Relaxed surfaces of BiHgTi2Re2Nb2 (Pmma)

Miller indices refer to the conventional cell with roughly a = 4.5 Å, b = 4.5 Å, c = 14.3 Å. A slab's termination, or an adsorbate's site, needn't be the most stable one. Unless it was free, the lattice is the bulk crystal's, which may come from another functional.

A (001) slab (2 Bi, 2 Hg, 4 Nb, 4 Re and 4 Ti atoms), relaxed in r2SCAN:
16
Lattice="4.4812 0 0 0 4.4901 0 0 0 27.1625" pbc="T T F"
Bi 0 1.123 7.352
Hg 2.241 3.368 7.841
Ti 2.241 1.123 9.618
Ti 0 3.368 9.618
Re 0 1.123 11.129
Re 2.241 3.368 11.122
Nb 2.241 1.123 12.678
Nb 0 3.368 12.678
Nb 0 1.123 14.485
Nb 2.241 3.368 14.485
Re 2.241 1.123 16.04
Re 0 3.368 16.033
Ti 0 1.123 17.544
Ti 2.241 3.368 17.544
Hg 2.241 1.123 19.321
Bi 0 3.368 19.81

A (001) slab with H added as an adsorbate (4 Bi, 1 H, 4 Hg, 8 Nb, 8 Re and 8 Ti atoms), relaxed in r2SCAN with the first 16 atoms held:
33
Lattice="4.4812 4.4901 0 -4.4812 4.4901 0 0 0 27.1625" pbc="T T F"
Bi 0 1.123 6.102
Bi 0 5.613 6.102
Hg -2.241 3.368 6.591
Hg 2.241 3.368 6.591
Ti 0 3.368 8.368
Ti -2.241 5.613 8.368
Ti 2.241 5.613 8.368
Ti 0 7.858 8.368
Re 0 1.123 9.879
Re -2.241 3.368 9.872
Re 2.241 3.368 9.872
Re 0 5.613 9.879
Nb 0 3.368 11.428
Nb -2.241 5.613 11.428
Nb 2.241 5.613 11.428
Nb 0 7.858 11.428
Nb 0.008 1.134 13.233
Nb -2.229 3.376 13.23
Nb 2.229 3.36 13.23
Nb -0.009 5.601 13.233
Re 0 7.857 14.749
Re -0.001 3.369 14.817
Re -2.242 5.614 14.802
Re 2.241 5.612 14.766
Ti -0.074 1.041 16.293
Ti -2.326 3.296 16.291
Ti 2.321 3.439 16.29
Ti 0.074 5.699 16.292
Hg -2.241 5.614 17.971
Bi 0 3.371 18.149
Hg 2.055 5.805 18.6
Bi -0.088 7.946 18.591
H 2.41 5.436 20.214

A (001) slab with H added as an adsorbate (4 Bi, 1 H, 4 Hg, 8 Nb, 8 Re and 8 Ti atoms), relaxed in r2SCAN with the first 16 atoms held:
33
Lattice="4.4812 4.4901 0 -4.4812 4.4901 0 0 0 27.1625" pbc="T T F"
Bi 0 1.123 6.102
Bi 0 5.613 6.102
Hg -2.241 3.368 6.591
Hg 2.241 3.368 6.591
Ti 0 3.368 8.368
Ti -2.241 5.613 8.368
Ti 2.241 5.613 8.368
Ti 0 7.858 8.368
Re 0 1.123 9.879
Re -2.241 3.368 9.872
Re 2.241 3.368 9.872
Re 0 5.613 9.879
Nb 0 3.368 11.428
Nb -2.241 5.613 11.428
Nb 2.241 5.613 11.428
Nb 0 7.858 11.428
Nb -0.009 1.126 13.238
Nb -2.232 3.365 13.227
Nb 2.234 3.371 13.225
Nb 0.01 5.61 13.219
Re 0.001 3.367 14.799
Re -2.243 5.611 14.767
Re 2.247 5.613 14.802
Re 0.002 7.86 14.765
Ti -0.031 5.657 16.247
Ti 2.256 3.301 16.26
Ti -2.27 3.43 16.278
Ti 0.012 1.071 16.36
Hg 2.089 5.619 17.928
Hg -2.178 5.636 18.14
H -0.579 0.86 18.206
Bi 0.086 3.432 18.505
Bi 0.165 7.73 18.698

A (001) slab (4 Bi, 4 Hg, 8 Nb, 8 Re and 8 Ti atoms), relaxed in r2SCAN with the first 16 atoms held:
32
Lattice="4.4812 4.4901 0 -4.4812 4.4901 0 0 0 27.1625" pbc="T T F"
Bi 0 1.123 6.102
Bi 0 5.613 6.102
Hg -2.241 3.368 6.591
Hg 2.241 3.368 6.591
Ti 0 3.368 8.368
Ti -2.241 5.613 8.368
Ti 2.241 5.613 8.368
Ti 0 7.858 8.368
Re 0 1.123 9.879
Re -2.241 3.368 9.872
Re 2.241 3.368 9.872
Re 0 5.613 9.879
Nb 0 3.368 11.428
Nb -2.241 5.613 11.428
Nb 2.241 5.613 11.428
Nb 0 7.858 11.428
Nb 0 1.138 13.23
Nb -2.225 3.368 13.227
Nb 2.225 3.368 13.227
Nb 0 5.598 13.23
Re -0.001 7.859 14.737
Re -0.001 3.369 14.823
Re -2.241 5.613 14.787
Re 2.24 5.614 14.788
Ti -0.002 1.024 16.288
Ti -2.342 3.368 16.286
Ti 2.337 3.369 16.286
Ti -0.001 5.716 16.288
Hg -2.241 5.613 18.067
Hg 2.239 5.614 18.067
Bi 0.001 3.367 18.273
Bi -0.001 7.859 18.716
